Relaxed crystal structures

Al2WO6 (Pbcn), relaxed in r2SCAN:
{"group": "Pbcn", "cell": {"a": 4.401, "b": 16.158, "c": 4.805}, "sites": [["Al", "4c", 0, 0.0516, 0.25], ["Al", "4c", 0, 0.7211, 0.25], ["W", "4c", 0, 0.3836, 0.25], ["O", "8d", 0.2294, 0.2937, 0.0769], ["O", "8d", 0.2313, 0.3737, 0.5817], ["O", "8d", 0.2279, 0.0395, 0.5873]]}

Sc2WO6 (Pbcn), relaxed in r2SCAN:
{"group": "Pbcn", "cell": {"a": 4.73, "b": 17.077, "c": 5.141}, "sites": [["Sc", "4c", 0, 0.0571, 0.25], ["Sc", "4c", 0, 0.7244, 0.25], ["W", "4c", 0, 0.3865, 0.25], ["O", "8d", 0.2199, 0.301, 0.0878], ["O", "8d", 0.2196, 0.3736, 0.5586], ["O", "8d", 0.2439, 0.0418, 0.6019]]}

Mn2O3 (Ia-3), relaxed in r2SCAN:
{"group": "Ia-3", "cell": {"a": 9.418}, "sites": [["Mn", "8b", 0.25, 0.25, 0.25], ["Mn", "24d", 0.965, 0, 0.25], ["O", "48e", 0.3778, 0.1673, 0.3954]]}

MnWO4 (P2/c), relaxed in r2SCAN:
{"group": "P2/c", "cell": {"a": 4.777, "b": 5.749, "c": 4.982, "beta": 91.03}, "sites": [["Mn", "2e", 0, 0.18, 0.25], ["W", "2f", 0.5, 0.6802, 0.25], ["O", "4g", 0.246, 0.1253, 0.6024], ["O", "4g", 0.287, 0.3954, 0.059]]}
